Relaxed structures from a DFT study of the aqueous equilibrium [MoO(OH)4]⁻ + H2O ⇌ [MoO(OH)5]²⁻ + H⁺

They can include metastable forms and fragments. Learned potentials proposed many of the starting structures.

A dissolved species (3 H, 1 Mo and 5 O atoms, charge -2, doublet), relaxed in B3LYP-D4 in a continuum of water:
9
pbc="F F F"
Mo 0.087 -0.132 0.18
O -0.287 1.584 -0.785
O 1.724 -0.8 0.153
O -1.214 -0.967 1.051
O -0.445 -0.983 -1.632
O 0.475 1.142 1.763
H 0.684 0.687 2.593
H -0.557 1.42 -1.702
H -0.468 -1.951 -1.621

A dissolved species (5 H, 1 Mo and 6 O atoms, charge -2, doublet), relaxed in B3LYP-D4 in a continuum of water:
12
pbc="F F F"
Mo -0.555 -0.085 0.039
O 1.395 0.764 0.334
O -1.103 1.837 0.315
O 0.467 -1.834 0.169
O -2.031 -0.724 -0.592
O 0.015 0.246 -1.943
O -0.817 -0.258 2.023
H 2.092 0.098 0.25
H -0.853 2.408 -0.427
H 0.99 -2.016 -0.626
H 0.888 0.663 -1.917
H -0.488 -1.099 2.374

A dissolved species (3 H, 1 Mo and 5 O atoms, charge -2, doublet), relaxed in B3LYP-D4 in a continuum of water:
9
pbc="F F F"
Mo 0.145 0.345 0.157
O -1.857 0.441 -0.331
O 0.025 -1.46 -0.713
O 0.651 1.703 -0.833
O -0.228 0.587 1.892
O 2.052 -0.255 0.699
H 2.416 -0.88 0.055
H -0.863 -1.614 -1.073
H -2.34 1.133 0.146

A dissolved species with 12 outer waters (27 H, 1 Mo and 17 O atoms, charge -2, doublet), relaxed in B3LYP-D4 in a continuum of water:
45
pbc="F F F"
Mo -0.045 -0.504 -0.852
O -0.32 1.267 -1.693
O 1.476 -1.326 -1.091
O -1.311 -1.266 0.225
O -1.038 -1.243 -2.466
O 0.584 0.655 0.738
H 0.769 0.135 1.548
H -0.88 1.248 -2.493
H -1.561 -2.038 -2.262
O -3.248 0.637 0.65
H -2.651 1.347 0.986
H -2.618 -0.107 0.477
O 2.702 2.171 0.419
H 3.019 2.447 1.291
H 1.885 1.601 0.589
O 5.071 -1.48 0.942
H 4.712 -0.858 0.256
H 5.28 -0.919 1.703
O -1.416 -1.741 2.815
H -2.017 -1.078 3.187
H -1.394 -1.544 1.831
O 2.526 -2.621 1.179
H 3.452 -2.288 1.17
H 2.133 -2.239 0.363
O 3.892 0.086 -0.959
H 3.065 -0.431 -1.087
H 3.584 0.886 -0.472
O -2.764 -3.2 -0.863
H -3.655 -2.841 -0.987
H -2.257 -2.471 -0.4
O -2.373 0.698 -3.743
H -1.951 -0.111 -3.345
H -3.056 0.958 -3.084
O -4.206 1.451 -1.763
H -3.866 1.145 -0.879
H -5.08 1.042 -1.848
O -1.28 2.429 1.465
H -1.209 2.522 2.426
H -0.553 1.788 1.213
O 1.243 -0.968 3.015
H 1.704 -1.605 2.419
H 0.312 -1.289 3.057
O 1.074 3.59 -1.398
H 1.737 3.29 -0.744
H 0.527 2.775 -1.533

A dissolved species with 12 outer waters (27 H, 1 Mo and 17 O atoms, charge -2, doublet), relaxed in B3LYP-D4 in a continuum of water:
45
pbc="F F F"
Mo -1.428 -0.929 -0.03
O -1.745 0.73 -1.103
O 0.179 -1.629 0.557
O -2.831 -1.834 0.381
O -0.994 -1.733 -1.871
O -1.384 0.412 1.506
H -1.051 0.054 2.354
H -1.776 0.58 -2.06
H -0.505 -2.57 -1.806
O 0.924 1.778 0.984
H 0.018 1.394 1.108
H 1.477 1.135 1.48
O -2.457 3.237 -0.418
H -2.799 3.066 0.488
H -2.192 2.327 -0.72
O -3.186 2.265 2.109
H -2.807 2.766 2.847
H -2.513 1.548 1.911
O 4.165 -1.649 1.238
H 3.633 -1.57 0.401
H 4.882 -1.005 1.141
O 1.81 -0.523 2.317
H 2.694 -0.903 2.126
H 1.193 -0.964 1.656
O -2.999 -1.667 -3.665
H -2.601 -1.281 -4.458
H -2.253 -1.709 -3.008
O 2.487 -1.428 -0.89
H 1.623 -1.539 -0.413
H 2.466 -0.481 -1.155
O 0.46 -4.154 -0.31
H 0.377 -3.231 0.06
H 1.374 -4.208 -0.625
O -0.281 -0.456 4.053
H 0.598 -0.488 3.606
H -0.246 0.329 4.62
O 1.995 1.25 -1.556
H 1.328 0.917 -2.199
H 1.508 1.453 -0.725
O 0.334 0.016 -3.435
H 0.923 -0.469 -4.031
H -0.115 -0.684 -2.886
O 0.057 4.323 0.085
H 0.508 3.537 0.451
H -0.851 3.989 -0.114

A dissolved species with 12 outer waters (27 H, 1 Mo and 17 O atoms, charge -2, doublet), relaxed in B3LYP-D4 in a continuum of water:
45
pbc="F F F"
Mo -0.638 0.962 0.63
O -1.221 2.587 -0.362
O 1.066 0.611 0.644
O -1.72 -0.21 1.542
O -1.14 -0.006 -1.105
O -0.727 2.212 2.228
H -0.936 1.748 3.058
H -1.532 2.411 -1.27
H -1.392 -0.938 -1.003
O 2.967 0.953 -1.352
H 3.568 0.204 -1.142
H 2.326 0.948 -0.607
O -0.639 -2.705 1.557
H 0.3 -2.559 1.316
H -1.023 -1.787 1.601
O 1.939 -2.027 0.468
H 1.602 -2.319 -0.418
H 1.646 -1.09 0.543
O 4.434 -1.312 -0.519
H 3.603 -1.665 -0.117
H 4.641 -1.927 -1.239
O -2.35 1.515 -2.912
H -1.941 0.833 -2.31
H -1.725 1.6 -3.647
O -1.821 0.144 4.154
H -1.845 -0.038 3.167
H -2.712 0.452 4.373
O 0.966 -2.792 -1.991
H 0.978 -1.898 -2.412
H 0.029 -2.93 -1.729
O -1.628 -3.101 -0.931
H -1.978 -3.992 -1.08
H -1.292 -3.093 0.006
O 0.949 4.315 -0.348
H 0.163 3.723 -0.42
H 1.216 4.209 0.591
O 1.426 3.765 2.386
H 1.209 4.52 2.953
H 0.605 3.191 2.391
O 0.9 -0.17 -2.898
H 0.154 -0.036 -2.258
H 1.676 0.237 -2.45
O -3.777 -1.48 0.338
H -3.057 -0.97 0.797
H -3.272 -2.096 -0.223

A dissolved species with 12 outer waters (29 H, 1 Mo and 18 O atoms, charge -2, doublet), relaxed in B3LYP-D4 in a continuum of water:
48
pbc="F F F"
Mo -0.658 0.203 0.074
O 1.522 0.772 -0.089
O -0.953 2.145 0.432
O 0.146 -1.654 -0.296
O -2.277 -0.337 0.163
O -0.556 0.617 -1.906
O -0.148 0.044 2.021
H 1.947 0.476 0.728
H -0.824 2.726 -0.339
H 0.307 -1.801 -1.246
H -0.394 1.558 -2.112
H 0.202 -0.822 2.322
O 0.095 3.437 -1.984
H 0.842 3.559 -1.347
H -0.195 4.327 -2.233
O -2.155 0.474 3.748
H -1.397 0.309 3.119
H -1.733 0.696 4.591
O 0.725 -2.512 2.997
H 1.482 -2.521 2.37
H 0.015 -2.962 2.485
O -2.613 -2.96 -2.292
H -2.641 -2.042 -2.653
H -2.585 -3.529 -3.075
O -2.891 2.748 2.235
H -2.202 2.597 1.54
H -2.734 2.005 2.856
O 1.975 3.3 -0.004
H 2.912 3.437 -0.205
H 1.829 2.285 -0.055
O 0.882 -1.283 -3.197
H 1.767 -1.045 -2.842
H 0.319 -0.547 -2.85
O -2.693 -0.346 -3.194
H -2.49 -0.293 -4.139
H -1.903 0.058 -2.738
O 3.136 -0.274 -1.878
H 3.599 -0.975 -1.396
H 2.512 0.134 -1.19
O 2.484 -2.325 0.835
H 2.718 -3.189 0.465
H 1.643 -2.062 0.362
O 1.36 2.204 2.856
H 1.577 2.666 2.027
H 0.826 1.425 2.563
O -1.146 -3.49 1.145
H -0.698 -2.858 0.514
H -0.936 -4.374 0.811

A dissolved species with 12 outer waters (29 H, 1 Mo and 18 O atoms, charge -2, doublet), relaxed in B3LYP-D4 in a continuum of water:
48
pbc="F F F"
Mo -0.091 0.052 0.24
O 1.854 0.617 0.864
O -0.4 2.023 0.458
O 0.717 -1.782 0.399
O -1.538 -0.385 -0.616
O 0.753 0.348 -1.661
O -0.719 -0.107 2.136
H 2.459 -0.135 0.923
H -0.797 2.282 1.304
H 1.485 -1.93 -0.191
H 1.706 0.509 -1.594
H -0.754 -1.008 2.531
O -3.946 0.939 0.074
H -3.712 1.059 1.022
H -3.153 0.498 -0.29
O 0.663 -1.853 -3.126
H 0.637 -0.988 -2.616
H 0.833 -1.601 -4.045
O 0.759 3.822 -1.188
H 0.49 3.421 -2.043
H 0.313 3.231 -0.524
O -3.052 -2.68 -0.634
H -3.844 -2.48 -0.114
H -2.558 -1.827 -0.672
O 0.378 1.573 3.971
H -0.011 0.958 3.297
H -0.381 1.862 4.498
O 2.932 -2.135 -1.485
H 3.311 -1.236 -1.606
H 2.22 -2.176 -2.16
O -0.05 2.205 -3.367
H -1.018 2.181 -3.403
H 0.205 1.468 -2.734
O -0.934 -3.809 0.851
H -1.741 -3.535 0.363
H -0.272 -3.095 0.623
O -3.009 1.182 2.701
H -2.164 0.681 2.528
H -3.489 0.649 3.351
O 4.021 0.436 -1.988
H 3.922 0.653 -2.927
H 3.745 1.256 -1.5
O -1.019 -2.645 3.314
H -1.91 -2.679 3.693
H -1.078 -3.159 2.467
O 3.151 2.496 -0.436
H 2.665 1.809 0.118
H 2.419 3.038 -0.805

A dissolved species with 12 outer waters (29 H, 1 Mo and 18 O atoms, charge -2, doublet), relaxed in B3LYP-D4 in a continuum of water:
48
pbc="F F F"
Mo 0.016 -0.49 -0.618
O 1.324 0.495 0.837
O -0.931 1.285 -0.566
O 1.207 -2.093 -0.137
O -0.711 -1.213 -1.984
O 1.513 0.272 -1.884
O -1.179 -1.038 0.869
H 2.112 -0.042 1.001
H -0.513 2.029 -1.05
H 1.922 -2.201 -0.794
H 2.086 0.863 -1.374
H -0.779 -1.491 1.64
O -3.589 0.956 -0.923
H -3.758 0.681 0.005
H -2.61 1.124 -0.905
O -0.359 -4.282 0.107
H -1.221 -3.908 0.342
H 0.225 -3.485 -0.003
O -0.101 -1.839 3.397
H 0.031 -0.868 3.485
H 0.772 -2.167 3.076
O 0.308 3.569 -1.772
H 0.564 3.072 -2.58
H 1.025 3.401 -1.116
O 2.062 2.973 0.284
H 1.81 2.024 0.51
H 3.008 2.944 0.079
O 2.292 -2.591 2.23
H 2.464 -3.544 2.248
H 1.907 -2.412 1.322
O 0.31 0.929 3.203
H 0.988 1.358 3.745
H 0.74 0.775 2.297
O -3.382 0.199 1.8
H -2.961 1.066 1.979
H -2.607 -0.33 1.468
O -1.621 2.431 1.826
H -0.968 2.023 2.435
H -1.37 2.051 0.945
O -4.072 -1.254 -2.471
H -5.024 -1.23 -2.645
H -3.901 -0.454 -1.912
O 0.809 1.819 -3.898
H 1.091 1.174 -3.18
H 1.596 1.951 -4.446
O 3.024 -1.867 -2.415
H 3.936 -1.653 -2.168
H 2.516 -1.015 -2.288

A dissolved species with 12 outer waters (29 H, 1 Mo and 18 O atoms, charge -2, doublet), relaxed in B3LYP-D4 in a continuum of water:
48
pbc="F F F"
Mo -0.649 -0.476 0.462
O 1.206 0.247 1.295
O -1.14 1.514 0.719
O 0.164 -2.292 0.614
O -2.078 -0.809 -0.433
O 0.354 -0.096 -1.331
O -1.261 -0.844 2.332
H 1.677 -0.454 1.778
H -0.598 1.963 1.392
H 0.343 -2.771 -0.219
H 1.195 0.381 -1.213
H -1.635 -0.065 2.773
O -0.058 -4.058 -1.697
H -0.995 -3.941 -1.436
H 0.126 -3.328 -2.336
O 5.383 1.574 0.231
H 4.424 1.514 -0.014
H 5.386 1.972 1.113
O 1.066 2.718 2.3
H 1.269 3.232 1.493
H 1.214 1.772 2.019
O -2.664 -3.505 -0.671
H -2.564 -2.527 -0.708
H -3.469 -3.699 -1.174
O -2.889 -3.068 2.231
H -2.858 -3.307 1.285
H -2.316 -2.265 2.297
O 2.159 -2.414 2.383
H 1.4 -2.457 1.737
H 1.748 -2.529 3.253
O 1.498 3.88 -0.294
H 1.833 4.74 -0.586
H 0.609 3.763 -0.727
O -3.706 1.623 1.548
H -3.96 0.694 1.647
H -2.756 1.585 1.25
O 0.634 -1.9 -3.247
H 0.02 -1.619 -3.941
H 0.54 -1.211 -2.522
O -0.972 3.316 -1.239
H -1.088 2.642 -0.51
H -0.947 2.757 -2.048
O 2.756 1.392 -0.494
H 2.395 2.306 -0.504
H 2.246 0.945 0.249
O -0.857 1.345 -3.217
H -1.75 0.986 -3.326
H -0.434 0.774 -2.51
